Relaxed structures: I4/mcm W2B(001) on Cmcm Sr3Sn2O7(100)

1 cell of W2B(001) on 1 of Sr3Sn2O7(100), with [100] along [001]; the film is strained by +4.5% and +3.0% in the plane and −2.5% along its normal. The learned potential PET-MAD placed the film on the substrate, for up to three pairs of terminations. DFT then relaxed up to 6 Å on each side of the interface, with the rest of the substrate held and the rest of the film rigid, and the same atoms of each slab alone.

The interface (10 B, 28 O, 8 Sn, 12 Sr and 20 W atoms), relaxed in r2SCAN+rVV10:
78
Lattice="5.7091 0 0 0 5.7909 0 0 0 44.8" pbc="T T F"
O 1.438 1.78 7.124
O 4.27 4.007 7.124
Sr 4.271 1.554 7.344
Sr 1.43 4.234 7.345
O 5.701 0.005 8.868
O 2.845 5.782 8.881
Sn 1.426 1.437 9.122
Sn 4.282 4.35 9.123
O 0.005 2.9 9.432
O 2.86 2.887 9.44
O 1.421 1.052 11.142
O 4.282 4.738 11.141
Sr 4.281 1.466 11.152
Sr 1.431 4.325 11.151
O 0 2.896 12.862
O 2.854 2.896 12.862
Sn 1.427 1.442 13.158
Sn 4.282 4.349 13.158
O 0 0 13.4
O 2.854 0 13.4
Sr 4.282 1.51 14.973
Sr 1.427 4.281 14.973
O 1.427 1.758 15.184
O 4.282 4.033 15.184
O 4.282 1.137 17.356
O 1.427 4.654 17.356
Sr 1.427 1.386 17.568
Sr 4.282 4.405 17.568
O 0 2.896 19.141
O 2.854 2.896 19.141
Sn 4.282 1.453 19.383
Sn 1.427 4.338 19.383
O 0 0 19.678
O 2.854 0 19.678
Sr 1.47 1.437 21.38
O 4.237 1.833 21.417
O 1.382 3.957 21.415
Sr 4.325 4.353 21.381
O 0.122 0.144 23.151
O 2.976 5.649 23.152
Sn 4.253 1.428 23.439
Sn 1.398 4.363 23.433
O 2.71 2.772 23.728
O 5.563 3.022 23.729
Sr 1.242 1.499 25.255
Sr 4.096 4.295 25.26
O 1.566 4.889 25.549
O 4.42 0.898 25.554
W 4.318 0.945 27.577
W 1.437 4.846 27.554
W 2.224 2.416 28.14
W 5.088 3.37 28.134
B 3.161 4.382 29.014
B 0.295 1.44 29.135
W 2.18 0.417 30.066
W 5 5.356 30.065
W 4.066 2.43 30.288
W 1.23 3.395 30.291
B 0.317 1.44 31.259
B 3.174 4.352 31.407
W 4.16 0.47 32.461
W 2.218 2.392 32.516
W 5.099 3.371 32.517
W 1.275 5.358 32.461
B 3.163 4.347 33.546
B 0.311 1.452 33.685
W 2.204 0.457 34.804
W 4.121 2.444 34.806
W 1.284 3.371 34.804
W 5.043 5.326 34.806
B 0.308 1.451 35.845
B 3.164 4.345 35.889
W 4.156 0.443 37.087
W 2.177 2.458 37.085
W 5.028 3.339 37.086
W 1.298 5.353 37.084
B 0.308 1.452 37.725
B 3.163 4.344 37.748

The strained slab of I4/mcm W2B(001) alone (10 B and 20 W atoms), relaxed in r2SCAN+rVV10:
30
Lattice="5.7091 0 0 0 5.7909 0 0 0 23.04" pbc="T T F"
W 4.457 0.533 6.63
W 2.28 2.359 6.634
W 5.313 3.25 6.634
W 1.413 5.436 6.636
B 3.366 4.343 7.326
B 0.511 1.449 7.872
W 2.418 0.403 8.842
W 4.313 2.498 8.842
W 1.54 3.377 8.839
W 5.194 5.314 8.841
B 0.511 1.45 9.913
B 3.365 4.345 10.15
W 4.347 0.495 11.177
W 2.384 2.404 11.177
W 5.284 3.345 11.177
W 1.446 5.345 11.176
B 3.365 4.344 12.225
B 0.513 1.449 12.363
W 2.406 0.454 13.483
W 4.323 2.441 13.484
W 1.486 3.368 13.483
W 5.245 5.323 13.485
B 0.51 1.449 14.523
B 3.366 4.342 14.567
W 4.358 0.44 15.766
W 2.379 2.455 15.763
W 5.23 3.337 15.765
W 1.5 5.35 15.763
B 0.51 1.449 16.404
B 3.365 4.341 16.427

The interface (10 B, 28 O, 8 Sn, 12 Sr and 20 W atoms), relaxed in r2SCAN+rVV10:
78
Lattice="5.7091 0 0 0 5.7909 0 0 0 44.8" pbc="T T F"
O 1.438 1.78 7.059
O 4.27 4.007 7.059
Sr 4.271 1.554 7.28
Sr 1.43 4.234 7.281
O 5.701 0.005 8.803
O 2.845 5.782 8.817
Sn 1.426 1.437 9.058
Sn 4.282 4.35 9.059
O 0.005 2.9 9.368
O 2.86 2.887 9.376
O 1.421 1.052 11.078
Sr 4.281 1.466 11.088
Sr 1.431 4.325 11.087
O 4.282 4.738 11.077
O 0 2.896 12.798
O 2.854 2.896 12.798
Sn 1.427 1.442 13.094
Sn 4.282 4.349 13.094
O 0 0 13.336
O 2.854 0 13.336
Sr 4.282 1.51 14.909
Sr 1.427 4.281 14.909
O 1.427 1.758 15.12
O 4.282 4.033 15.12
O 4.282 1.137 17.292
O 1.427 4.654 17.292
Sr 1.427 1.386 17.503
Sr 4.282 4.405 17.503
O 0 2.896 19.076
O 2.854 2.896 19.076
Sn 4.282 1.453 19.319
Sn 1.427 4.338 19.319
O 0 0 19.614
O 2.854 0 19.614
Sr 1.442 1.442 21.327
O 1.508 3.969 21.323
Sr 4.263 4.36 21.324
O 4.183 1.817 21.352
O 0.013 0.019 22.99
O 2.831 5.782 23.206
Sn 1.399 4.352 23.331
Sn 4.264 1.479 23.38
O 5.666 2.967 23.472
O 2.789 2.913 23.674
Sr 1.302 1.407 25.149
Sr 4.312 4.449 25.066
O 4.512 1.146 25.339
O 1.08 4.693 25.582
B 3.111 3.377 27.336
W 1.228 4.405 27.561
W 4.938 2.415 28.009
W 2.114 1.579 28.106
W 3.952 5.312 28.111
B 0.242 0.442 28.926
B 3.034 3.436 29.152
W 4.997 4.392 30.231
W 2.079 5.306 30.189
W 4.085 1.521 30.276
W 1.183 2.408 30.27
B 0.244 0.519 31.437
B 3.093 3.442 31.458
W 2.125 1.496 32.558
W 5.016 2.421 32.557
W 1.189 4.433 32.556
W 4.095 5.366 32.555
B 3.107 3.428 33.631
B 0.254 0.531 33.698
W 4.086 1.52 34.896
W 1.224 2.426 34.89
W 4.987 4.43 34.893
W 2.122 5.332 34.895
B 3.105 3.427 35.962
B 0.252 0.532 36.184
W 2.156 1.576 37.122
W 4.947 2.466 37.122
W 1.263 4.384 37.122
W 4.066 5.272 37.129
B 3.105 3.423 37.845

The strained slab of I4/mcm W2B(001) alone (10 B and 20 W atoms), relaxed in r2SCAN+rVV10:
30
Lattice="5.7091 0 0 0 5.7909 0 0 0 24" pbc="T T F"
B 3.038 3.469 6.686
W 2.075 1.622 7.439
W 4.888 2.512 7.445
W 1.188 4.425 7.446
W 4 5.315 7.438
B 0.183 0.573 8.43
B 3.038 3.469 8.566
W 4.019 1.58 9.67
W 1.164 2.468 9.676
W 4.912 4.468 9.675
W 2.057 5.356 9.671
B 0.185 0.573 10.841
B 3.037 3.469 10.927
W 2.056 1.535 11.996
W 4.947 2.461 11.995
W 1.121 4.472 11.994
W 4.026 5.406 11.993
B 0.185 0.571 13.136
B 3.038 3.467 13.069
W 4.018 1.559 14.334
W 1.156 2.466 14.329
W 4.919 4.469 14.331
W 2.053 5.372 14.333
B 3.036 3.466 15.4
B 0.183 0.571 15.622
W 2.087 1.615 16.56
W 4.879 2.505 16.56
W 1.195 4.423 16.56
W 3.998 5.312 16.567
B 3.037 3.463 17.283

The interface (10 B, 28 O, 8 Sn, 12 Sr and 20 W atoms), relaxed in r2SCAN+rVV10:
78
Lattice="5.7091 0 0 0 5.7909 0 0 0 43.2" pbc="T T F"
O 1.438 1.78 6.506
O 4.27 4.007 6.506
Sr 4.271 1.554 6.726
Sr 1.43 4.234 6.728
O 5.701 0.005 8.25
O 2.845 5.782 8.264
Sn 1.426 1.437 8.505
Sn 4.282 4.35 8.505
O 0.005 2.9 8.815
O 2.86 2.887 8.823
O 1.421 1.052 10.524
Sr 4.281 1.466 10.535
Sr 1.431 4.325 10.534
O 4.282 4.738 10.524
O 0 2.896 12.245
O 2.854 2.896 12.245
Sn 1.427 1.442 12.541
Sn 4.282 4.349 12.541
O 0 0 12.783
O 2.854 0 12.783
Sr 4.282 1.51 14.356
Sr 1.427 4.281 14.356
O 1.427 1.758 14.567
O 4.282 4.033 14.567
O 4.282 1.137 16.739
O 1.427 4.654 16.739
Sr 1.427 1.386 16.95
Sr 4.282 4.405 16.95
O 0 2.896 18.523
O 2.854 2.896 18.523
Sn 4.282 1.453 18.765
Sn 1.427 4.338 18.765
O 0 0 19.061
O 2.854 0 19.061
Sr 1.426 1.423 20.794
O 4.283 1.839 20.782
O 1.428 3.953 20.783
Sr 4.281 4.369 20.795
O 2.853 0.004 22.529
O 5.708 5.789 22.53
Sn 4.283 1.463 22.793
Sn 1.428 4.332 22.794
O 0.006 2.892 23.077
O 2.861 2.903 23.077
Sr 1.421 1.424 24.711
Sr 4.276 4.371 24.71
O 4.272 1.092 24.83
O 1.416 4.701 24.834
B 4.31 1.413 26.31
B 1.458 4.384 26.318
W 0.377 2.538 27.536
W 3.242 3.254 27.536
W 2.518 0.395 27.595
W 5.364 5.416 27.595
B 1.464 4.34 28.814
B 4.321 1.459 28.899
W 0.513 0.455 29.85
W 2.417 2.459 29.84
W 5.298 3.369 29.843
W 3.34 5.319 29.847
B 4.316 1.455 30.881
B 1.458 4.347 31.063
W 2.448 0.495 32.157
W 0.478 2.416 32.16
W 3.369 3.341 32.159
W 5.252 5.352 32.158
B 1.461 4.348 33.177
B 4.314 1.45 33.422
W 0.512 0.422 34.496
W 2.401 2.482 34.497
W 5.322 3.382 34.494
W 3.304 5.312 34.5
B 4.313 1.452 35.489
B 1.454 4.346 35.95
W 2.563 0.518 36.708
W 0.368 2.379 36.695
W 3.391 3.236 36.701
W 5.226 5.452 36.701

The strained slab of I4/mcm W2B(001) alone (10 B and 20 W atoms), relaxed in r2SCAN+rVV10:
30
Lattice="5.7091 0 0 0 5.7909 0 0 0 23.04" pbc="T T F"
B 4.313 1.459 6.621
B 1.458 4.355 6.598
W 2.453 0.449 7.281
W 0.462 2.47 7.282
W 3.319 3.344 7.282
W 5.306 5.366 7.282
B 4.312 1.46 8.522
B 1.458 4.355 8.452
W 0.491 0.445 9.577
W 2.425 2.474 9.576
W 5.308 3.367 9.577
W 3.316 5.342 9.575
B 4.314 1.46 10.647
B 1.457 4.356 10.844
W 2.447 0.501 11.878
W 0.476 2.422 11.881
W 3.368 3.347 11.88
W 5.25 5.358 11.879
B 1.459 4.354 12.898
B 4.312 1.456 13.143
W 0.51 0.428 14.217
W 2.4 2.488 14.218
W 5.321 3.389 14.215
W 3.303 5.318 14.221
B 4.312 1.458 15.21
B 1.453 4.352 15.671
W 2.562 0.524 16.429
W 0.367 2.385 16.416
W 3.389 3.242 16.422
W 5.224 5.459 16.422
